Relaxed crystal structures

Pm2MgSe4 (Fd-3m), relaxed in r2SCAN+rVV10:
{"group": "Fd-3m", "origin": 2, "cell": {"a": 11.815}, "sites": [["Pm", "16c", 0, 0, 0], ["Mg", "8b", 0.375, 0.375, 0.375], ["Se", "32e", 0.2475, 0.2475, 0.2475]]}
